Relaxed structures from a DFT study of an O vacancy near the interface of amorphous Al2O3 on amorphous In3GaZn2O8

They can include metastable forms and reference structures, such as a clean host or a free molecule. Learned potentials proposed many of the starting structures, and made any amorphous part.

A periodic cell (Al104Ga20In60O315Zn40, charge +2), relaxed in HSE06:
539
Lattice="11 11 0 -11 11 0 0 0 26.1985" pbc="T T T"
Al 7.004 7.199 0.152
O 0.275 10.007 0.23
In -2.94 14.771 0.159
O 0.253 21.013 0.221
O -3.499 9.456 0.254
O 5.326 6.877 0.423
O -5.578 7.204 0.369
In -2.668 3.354 0.487
O 7.474 8.823 0.537
In 2.542 3.715 0.677
Zn -7.473 11.348 0.708
Zn 3.531 11.253 0.686
In 2.591 14.701 0.715
Zn -4.182 11.202 0.767
Zn 6.397 10.314 0.909
O -1.867 5.122 1.039
Ga -5.294 5.411 0.998
O -3.365 16.713 0.964
In 3.357 7.366 1.127
In -1.655 9.097 1.089
O -5.094 14.331 1.117
O 6.101 14.365 1.12
In 3.437 18.536 1.068
O 1.297 18.722 1.095
In -1.544 19.969 1.143
O 1.191 7.691 1.194
Ga -5.347 16.233 1.365
O 3.843 16.236 1.379
In 0.031 5.939 1.459
O 3.737 5.144 1.584
Zn 0.026 13.46 1.623
In 0.292 16.975 1.622
Zn 0.099 2.305 1.687
O 3.214 9.611 1.707
O -7.743 9.687 1.721
O -1.688 14.274 1.666
O -1.768 2.09 1.77
O -7.758 13.004 1.908
O 3.325 12.961 1.87
Zn 1.29 9.649 1.967
Zn -9.675 9.739 1.951
O 0.967 3.942 2.296
O 1.115 15 2.348
O -1.379 18.172 2.332
O -1.589 7.487 2.405
O -5.171 11.146 2.435
O -2.134 10.652 2.477
O 5.719 10.975 2.546
O 8.843 10.294 2.649
O -10.133 11.698 2.645
O 0.814 11.874 2.553
In 5.455 13.056 2.622
O -4.538 5.796 2.697
In -5.685 13.139 2.742
Zn -2.597 5.708 2.756
Zn -2.726 16.736 2.921
O -7.049 7.297 3.101
O -4.772 16.7 3.128
O 3.799 7.313 3.151
Zn 4.203 16.105 3.389
Ga -0.686 11.107 3.52
Ga -8.656 12.516 3.519
Ga 2.357 12.537 3.47
Zn -2.157 13.825 3.489
Zn -2.104 2.648 3.583
Zn 4.142 5.196 3.594
O 0.515 6.462 3.625
In 4.174 9.422 3.607
In -6.725 9.473 3.559
O 0.216 9.463 3.637
Ga 10.281 10.982 3.565
O 0.226 20.335 3.625
O 0.694 17.48 3.711
O 7.172 12.857 3.888
O -3.839 13.031 3.861
O -1.612 4.46 4.017
O 4.803 14.394 4.02
Ga -0.834 7.714 4.114
In -3.738 10.762 4.129
O -1.561 15.592 4.107
Ga -0.757 18.646 4.138
O -4.846 8.981 4.186
In 7.228 10.635 4.233
O -6.308 14.425 4.21
In 0.628 4.403 4.342
Zn 2.247 7.08 4.333
O 6.036 8.93 4.333
O -7.456 11.348 4.297
O 3.38 11.273 4.345
In 0.691 15.404 4.397
Zn 2.461 18.064 4.366
O -1.041 12.56 4.533
O -0.956 1.415 4.634
In -4.596 6.953 4.585
In 6.401 6.96 4.838
O 2.785 16.215 4.825
O 1.752 2.565 4.91
O 2.64 5.261 4.91
O 1.776 13.567 4.894
O -2.465 18.218 4.917
O -2.492 7.135 4.99
O -8.025 8.714 5.229
O 2.88 8.661 5.28
Zn 1.148 9.49 5.407
Zn 1.19 20.431 5.393
O -2.142 10.203 5.518
In 6.286 13.85 5.54
O -4.189 4.981 5.62
O 8.822 10.169 5.629
In -4.701 13.895 5.6
O -4.111 16.016 5.811
O -0.196 8.088 5.881
O -0.155 19.058 5.914
Zn 4.298 11.521 6.045
O 6.323 11.511 6.007
O -4.628 11.554 5.962
In -2.086 4.966 6.057
Zn -6.663 11.542 6.051
In -2.001 15.872 6.174
In 3.078 3.882 6.305
O 0.061 4.854 6.288
O -5.846 6.944 6.26
In 3.064 14.925 6.332
O 5.054 6.864 6.396
O 0.2 15.842 6.36
In 9.151 12.042 6.52
In -1.823 12.059 6.464
Zn 1.194 12.566 6.543
Zn 1.138 1.577 6.556
O -6.485 13.414 6.649
O 4.497 13.426 6.573
O -2.924 2.933 6.718
In -2.131 8.419 6.817
O -2.902 13.923 6.751
O -9.874 10.641 6.852
O 1.069 10.652 6.895
In -2.082 19.404 6.867
Zn 0.329 6.569 7.083
In -7.086 8.283 7.132
Zn 0.389 17.578 7.122
In 3.82 8.264 7.167
Zn -5.153 5.449 7.28
O -0.4 13.141 7.397
Zn -5.176 16.409 7.415
O -0.429 2.076 7.503
O -1.697 6.415 7.624
O -6.657 10.309 7.59
O 4.301 10.296 7.605
O -1.656 17.379 7.64
O 2.103 2.788 7.796
O 2.139 13.761 7.793
O 1.729 7.753 7.894
O 7.155 8.709 7.924
O -3.833 8.76 7.928
O 1.815 18.773 7.857
In 6.437 10.742 8.004
In -4.548 10.778 7.99
O 4.151 15.719 8.078
O 4.13 4.674 8.168
Ga 0.935 20.468 8.226
Ga 0.899 9.464 8.261
O 8.359 11.545 8.431
O -2.614 11.555 8.375
In -7 13.504 8.738
In 4.034 13.502 8.699
O -0.815 20.088 8.744
O -0.85 9.133 8.811
In 7.781 13.785 8.839
O -4.187 4.815 8.885
O -5.044 12.692 8.942
O 5.972 12.706 8.925
In -3.229 13.752 8.864
O -4.183 15.774 8.988
In 0.354 13.986 9.106
In 0.35 2.995 9.15
O -6.598 8.033 9.207
O 4.338 8.038 9.246
Zn -2.379 5.592 9.251
Zn -2.378 16.573 9.283
O -1.581 3.844 9.74
O -1.57 14.816 9.698
In -4.44 8.139 9.839
In 6.53 8.117 9.834
O -9.167 9.628 9.835
O 1.828 9.634 9.849
Zn 2.246 18.532 9.82
Zn 2.243 7.511 9.85
In -7.015 10.079 9.87
In 3.971 10.089 9.878
O -7.716 12.012 9.977
O 3.313 12.045 9.993
In 4.781 16.223 10.033
In 4.774 5.176 10.128
O 6.097 10.147 10.161
O -4.895 10.162 10.172
In -1.737 11.064 10.188
O -0.112 1.277 10.335
In 9.229 11.125 10.253
O -0.098 12.251 10.251
Ga -0.881 19.06 10.327
O 1.771 3.761 10.441
O -2.524 7.198 10.403
Ga -0.873 8.051 10.365
O 1.794 14.77 10.368
O -2.528 18.201 10.39
O 0.489 17.91 10.595
O 0.493 6.904 10.653
Zn -9.46 11.423 10.678
Zn 1.552 11.433 10.663
O 4.599 14.272 10.694
O -6.415 14.221 10.751
Zn -5.047 12.615 10.941
O -3.028 12.656 10.883
Zn 5.946 12.683 10.926
O 7.96 12.725 10.926
O 3.185 17.34 11.027
O 3.176 6.323 11.089
O -5.013 6.506 11.11
O 5.969 6.522 11.135
O -1.17 9.511 11.536
O -1.177 20.521 11.506
Ga -8.047 13.817 11.614
Ga 2.961 13.828 11.555
In 1.389 16.343 11.809
In 1.386 5.339 11.886
In -1.831 13.977 11.891
In -1.811 3.013 11.952
O -7.256 9.515 12.016
O 3.726 9.544 12.027
Zn -3.174 6.465 12.168
Zn -3.177 17.444 12.157
In -6.52 7.464 12.291
In 4.458 7.489 12.318
O -8.896 12.334 12.319
O 2.095 12.359 12.295
O -0.18 14.998 12.375
O -0.189 4.033 12.521
O -3.087 15.566 12.586
O -3.048 4.611 12.691
O -4.758 8.505 12.729
O 6.215 8.532 12.74
O -5.649 12.194 12.701
O 5.34 12.215 12.671
Zn -5.459 10.306 12.799
Zn 5.531 10.326 12.773
O 2.897 15.171 12.809
O 2.898 4.148 12.873
O -0.943 1.435 13.334
Ga -1.053 8.973 13.32
O -0.973 12.413 13.287
Ga -1.074 19.982 13.3
O -2.279 7.588 13.529
O -2.308 18.606 13.497
Ga 0.88 1.445 13.646
Ga 0.839 12.462 13.588
In -8.516 9.438 13.665
In 2.488 9.493 13.693
O 0.631 19.402 13.722
O 0.657 8.417 13.751
O 0.851 16.706 13.939
O 0.924 5.698 14.034
O 3.401 7.571 14.043
O 3.42 18.507 14.009
Al -0.062 15.248 14.092
Al 0.035 4.227 14.244
Ga -5.093 13.039 14.204
Ga 5.906 13.003 14.193
O -5.327 14.879 14.246
Al -3.625 4.215 14.29
O 5.606 14.854 14.262
Al -3.494 15.226 14.269
Zn 3.836 4.444 14.433
O -3.282 13.423 14.421
O 7.713 13.448 14.432
Zn 3.774 15.492 14.395
In -3.846 8.522 14.598
In 7.136 8.54 14.599
O -9.62 10.945 14.581
O 1.378 11.008 14.591
O -4.61 10.46 14.665
O 6.368 10.498 14.654
O 0.949 13.937 14.681
O 1.024 2.881 14.78
O -1.543 9.954 14.833
O 9.439 9.954 14.818
Al 0.745 18.096 14.924
Al 0.806 7.122 14.965
O -1.565 15.511 14.972
In -1.861 12.091 15.194
In 9.189 12.121 15.222
O -1.368 4.445 15.311
O -3.728 16.711 15.344
O -3.67 5.643 15.409
O -7.907 9.361 15.725
O 3.088 9.427 15.771
O -0.799 18.258 15.836
O 4.067 5.8 15.933
O -0.745 7.288 15.853
Al -7.359 7.618 15.861
O -5.337 7.668 15.947
Al 3.652 7.664 15.883
O -5.718 12.571 15.934
O 5.266 12.591 15.921
O 4.07 16.783 15.943
Al -2.026 16.966 15.91
Al -1.979 6.012 15.992
O 5.624 7.705 15.953
O 3.022 14.572 16.245
O 1.918 17.867 16.186
O 3.074 3.555 16.327
O 1.952 6.919 16.258
Al -1.195 8.98 16.305
Al -9.141 10.511 16.285
Al 1.841 10.582 16.301
Al -4.832 11.059 16.283
Al 6.174 11.09 16.276
Al -1.22 19.967 16.289
Al -5.216 5.881 16.428
Al 5.782 5.872 16.403
Al 1.222 13.69 16.422
Al 1.323 2.648 16.554
O -2.879 8.449 16.608
O 8.08 8.507 16.61
O -0.595 13.093 16.63
O -0.528 2.065 16.726
O 7.856 11.445 16.748
Al 2.446 5.244 16.762
O -3.151 11.391 16.778
Al 2.391 16.226 16.751
O -8.857 12.132 16.871
O 2.048 12.223 16.89
Al 4.575 13.932 16.898
O 0.313 20.69 16.928
O 0.317 9.738 16.965
Al -6.416 13.854 16.983
O 0.758 4.355 17.056
O 0.68 15.315 17.068
Al -1.146 3.691 17.22
O -5.242 15.19 17.218
O 5.777 15.217 17.234
O -5.486 9.831 17.356
O 5.528 9.894 17.385
Al -1.219 14.573 17.389
Al -4.429 8.301 17.477
Al 6.532 8.292 17.475
O -2.102 16.15 17.479
O -2.029 5.282 17.606
O -2.885 2.968 17.676
O -2.948 13.865 17.797
O -7.127 7.731 17.895
O 3.887 7.8 17.928
Al -3.649 4.524 18.05
O -4.325 6.432 17.992
O -4.37 17.428 17.968
Al -3.703 15.45 18.07
O -8.411 10.232 18.195
O 2.582 10.35 18.21
Al -6.894 9.405 18.326
Al 4.082 9.485 18.31
Al -3.095 12.216 18.338
Al 7.955 12.338 18.255
O 4.212 13.137 18.398
O 2.602 5.357 18.527
O -6.762 13.016 18.474
O 2.552 16.331 18.507
Al 0.879 9.643 18.695
Al -8.425 12.114 18.714
Al 2.576 12.244 18.694
Al 0.861 20.591 18.667
O 1.48 2.583 18.763
O 1.419 13.601 18.913
Al 1.108 4.389 19.025
O -0.741 3.543 19.086
Al 2.837 6.999 19.103
O 6.488 11.772 19.092
Al 1.095 15.394 19.095
Al 2.804 17.965 19.082
O -4.095 8.61 19.214
O 6.807 8.591 19.217
O -4.526 11.582 19.158
O -0.833 14.493 19.171
O 1.375 18.985 19.228
O 1.468 8.093 19.347
O -0.786 9.052 19.29
O -1.677 11.859 19.347
O 9.295 11.899 19.317
O -0.843 20.088 19.251
Al -0.126 1.867 19.392
O 0.094 5.815 19.4
O 0.003 16.758 19.43
O -10.239 11.223 19.478
Al -0.145 12.868 19.538
O 0.75 11.217 19.605
Al -3.703 6.934 19.68
Al -3.819 17.876 19.689
O -3.353 4.694 19.812
O -3.481 15.715 19.817
Al -1.493 5.071 19.88
Al 5.079 12.692 19.894
Al -0.357 18.438 19.883
Al -0.238 7.441 19.968
O 4.553 9.672 20.031
Al -5.923 12.477 19.976
Al -1.583 16.039 19.963
O -2.106 17.81 20.03
O -2.012 6.847 20.127
O -6.461 9.471 20.059
Al 6.325 10.132 20.079
Al -1.531 10.318 20.232
Al 9.384 10.342 20.192
Al -4.663 9.989 20.294
O -7.648 11.85 20.408
O 3.39 12.08 20.375
O 3.536 6.696 20.706
O 3.535 17.696 20.688
O -4.941 6.361 20.846
O 1.719 4.313 20.923
O 6.008 6.384 20.938
O -4.999 13.794 20.891
O 5.904 13.986 20.931
O 7.853 10.155 20.987
O 1.746 15.365 20.973
O -3.028 10.232 21.073
O 0.335 1.906 21.175
Al -4.546 4.67 21.164
Al -4.769 15.582 21.186
O 5.624 11.528 21.341
O 0.294 12.928 21.317
Al -7.32 10.342 21.449
Al 3.89 10.681 21.391
Al -10.19 11.207 21.362
O -5.387 11.364 21.427
O -9.098 9.852 21.481
Al 0.846 11.259 21.451
O -1.111 4.663 21.585
Al 3.001 5.299 21.593
O 2.148 10.09 21.634
O -1.116 15.578 21.624
O 0.091 18.444 21.594
O 0.433 7.292 21.685
Al -6.083 7.521 21.666
O -0.566 10.256 21.716
O 10.264 10.447 21.692
Al 2.886 16.474 21.779
Al 4.883 7.485 21.885
O -4.823 8.776 21.919
Al 1.237 3.047 22.059
Al 1.274 14.103 22.106
O -6.598 15.353 22.13
O 5.978 8.819 22.229
Al -4.459 12.701 22.226
Al 6.554 12.826 22.177
Al 1.63 8.494 22.326
Al 1.583 19.216 22.348
Al 0.2 5.65 22.549
O -7.471 8.51 22.48
O 4.143 15.512 22.506
Al 0.101 16.785 22.483
Al -3.469 9.568 22.633
Al 7.444 9.614 22.616
O 3.315 8.171 22.716
O 8.163 13.402 22.654
O -3.772 15.808 22.665
O -3.775 4.889 22.79
O -2.849 13.273 22.828
O 1.833 17.412 22.839
Al -2.089 4.198 23.009
O 2.588 13.209 22.994
O -8.385 13.342 22.955
Al -2.15 15.128 23.001
O 2.137 5.843 23.079
O -7.149 10.91 23.248
O 0.481 3.926 23.346
O 4.018 10.894 23.251
O -2.055 8.875 23.441
O 8.861 8.943 23.446
O -10.173 11.418 23.405
Al -6.936 14.206 23.434
O 0.684 15.076 23.412
Al -0.663 21.056 23.396
O 4.925 6.483 23.548
O -5.965 6.826 23.463
Al -0.619 10.012 23.461
O 7.089 11.172 23.516
O 0.805 11.362 23.473
Al 3.93 14.186 23.546
O -3.938 11.032 23.628
O -5.548 13.087 23.639
O -1.221 16.948 23.647
O -1.193 5.886 23.711
O 5.445 13.188 23.651
Al 2.511 11.591 23.777
Al -8.521 11.78 23.811
O 0.624 19.843 23.836
O 0.692 8.813 23.879
Al -4.613 5.874 24.017
Al 3.26 6.93 23.951
Al -4.597 16.637 23.988
Al -6.958 8.166 24.124
Al -5.677 11.028 24.241
Al 5.441 11.379 24.163
Al 8.444 12.541 24.212
Al -2.68 12.263 24.298
Al -1.853 18.396 24.295
Al -1.84 7.351 24.373
O 9.703 11.34 24.599
O -1.696 3.382 24.656
O -3.566 7.139 24.736
O -1.284 11.253 24.652
O -1.659 14.598 24.688
O -3.534 17.891 24.686
O -5.688 9.265 24.762
Al 0.04 3.746 25.014
Al 0.074 14.802 25.012
O -4.64 15.294 25.101
O -7.127 14.327 25.215
O 3.943 14.197 25.337
O 2.745 19.068 25.285
Al 0.41 0.55 25.366
O 2.582 7.626 25.371
Al 0.453 11.547 25.385
O 6.188 15.77 25.367
O -8.768 11.508 25.496
O 2.275 11.455 25.474
O 7.271 13.029 25.459
Al -5.401 13.656 25.544
Al 5.758 14.011 25.539
Al 0.908 19.38 25.57
Al -4.532 8.3 25.705
Al 0.869 8.317 25.656
O -3.568 12.79 25.74
O -0.866 18.733 25.736
O -0.87 7.736 25.776
O -5.878 11.824 25.848
O 0.399 2.251 25.914
O 5.224 11.196 25.861
O 0.43 13.265 25.885
O 0.958 4.879 25.996
O 0.917 15.898 26.107
